Relaxed structures from a DFT study of the aqueous cleavage of the Ge-O bond of Ge(OH)2F-OGe(OH)3 (a cluster model of GeO2) by H3PO4; 3 further explicit waters

They can include metastable forms and fragments. Learned potentials proposed many of the starting structures.

The reactants' complex (1 F, 2 Ge, 14 H, 13 O and 1 P atoms, singlet), relaxed in B3LYP-D4 in a continuum of water:
31
pbc="F F F"
O -1.488 -0.477 -1.749
Ge -2.382 0.472 -0.53
O -4.006 0.945 -1.027
O -1.401 1.888 -0.154
O -2.685 -0.555 0.895
Ge -1.524 -1.357 1.953
O -0.595 -2.58 1.073
O -0.439 -0.282 2.815
F -2.495 -2.136 3.18
O 3.237 0.154 -0.406
P 1.735 -0.174 -0.224
O 1.123 -0.169 -1.673
O 1.783 -1.655 0.3
O 0.974 0.739 0.697
O 3.904 2.582 -0.594
O -1.769 -3.146 -1.288
O 1.882 3.339 1.024
H -1.65 -1.453 -1.663
H -4.009 1.516 -1.813
H -0.501 1.595 0.131
H -1.05 -2.872 0.234
H 0.156 0.161 2.155
H 3.508 1.153 -0.528
H 0.119 -0.28 -1.721
H 0.902 -2.042 0.587
H 3.212 3.006 -0.017
H 3.767 2.949 -1.482
H -1.287 -3.748 -1.878
H -2.676 -3.492 -1.252
H 1.512 2.427 1.009
H 2.146 3.493 1.945

The products' complex (1 F, 2 Ge, 14 H, 13 O and 1 P atoms, singlet), relaxed in B3LYP-D4 in a continuum of water:
31
pbc="F F F"
O 2.675 0.5 -2.269
Ge 1.136 -0.359 -2.271
O 0.979 -0.966 -3.923
O -0.141 0.829 -1.858
O 1.097 -1.732 -1.142
Ge -2.083 -1.73 0.144
O -2.42 -0.268 -0.768
O -1.283 -2.957 -0.806
F -3.568 -2.461 0.705
O 0.09 -0.707 3.663
P -0.043 -0.409 2.104
O -0.475 1.035 2.003
O -1.247 -1.366 1.677
O 1.206 -0.799 1.363
O 2.861 1.138 0.427
O -2.941 1.639 0.963
O 0.595 2.346 0.122
H 2.913 0.772 -1.352
H 0.124 -1.395 -4.089
H -0.979 0.407 -1.538
H -2.689 0.496 -0.163
H -0.371 -2.633 -1.044
H 0.43 -1.592 3.88
H 3.589 1.422 1.001
H 1.171 -1.419 -0.194
H 1.564 2.061 0.229
H 2.398 0.389 0.884
H -2.901 2.535 0.595
H -2.086 1.513 1.44
H 0.275 1.839 -0.701
H 0.124 1.869 0.915

An intermediate (1 F, 2 Ge, 14 H, 13 O and 1 P atoms, singlet), relaxed in B3LYP-D4 in a continuum of water:
31
pbc="F F F"
O 0.504 -2.103 -0.575
Ge -0.736 -1.398 -1.622
O -1.347 -2.617 -2.757
O 0.127 -0.236 -2.675
O -2.125 -0.734 -0.758
Ge -2.151 0.593 0.447
O -2.408 2.283 -0.122
O -1.752 0.18 2.154
F -3.948 0.354 0.731
O -0.025 3.336 -0.24
P 0.764 1.979 -0.052
O -0.256 0.858 0.182
O 1.8 2.131 1.017
O 1.482 1.649 -1.423
O 2.611 -0.181 1.758
O 0.387 -1.488 2.097
O 3.02 -0.989 -0.634
H 0.378 -1.913 0.392
H -1.953 -3.249 -2.336
H -0.394 0.035 -3.449
H -3.324 2.584 -0.016
H -0.407 -0.908 2.232
H -1.013 3.175 -0.257
H -2.549 -0.095 2.636
H 2.321 0.785 1.555
H 2.916 -0.157 -1.127
H 1.76 -0.683 1.998
H 0.329 -2.199 2.753
H 2.149 -1.444 -0.747
H 0.967 0.998 -1.988
H 2.872 -0.546 0.826

An intermediate (1 F, 2 Ge, 14 H, 13 O and 1 P atoms, singlet), relaxed in B3LYP-D4 in a continuum of water:
31
pbc="F F F"
O 2.058 1.312 -2.384
Ge 0.334 1.27 -2.09
O -0.442 1.354 -3.667
O -0.081 2.58 -0.958
O -0.093 -0.329 -1.312
Ge -1.909 -0.601 -0.397
O -2.377 0.721 -1.494
O -1.81 -2.341 -0.767
F -3.528 -0.764 0.375
O -0.072 -1.677 2.877
P 0.237 -0.552 1.842
O 0.684 0.643 2.725
O -1.126 -0.138 1.174
O 1.233 -0.955 0.789
O 3.236 0.75 -0.013
O -1.291 -3.636 1.712
O 1.594 2.539 1.308
H 2.579 1.126 -1.556
H -1.405 1.249 -3.576
H -1.03 2.563 -0.738
H -3.288 1.024 -1.351
H -1.05 -2.547 -1.338
H -0.555 -2.485 2.469
H 4.151 0.447 0.084
H 0.601 -0.63 -0.636
H 2.353 2.076 0.886
H 2.658 0.028 0.329
H -2.138 -3.855 2.132
H -1.527 -3.276 0.827
H 0.954 2.648 0.568
H 1.049 1.456 2.179
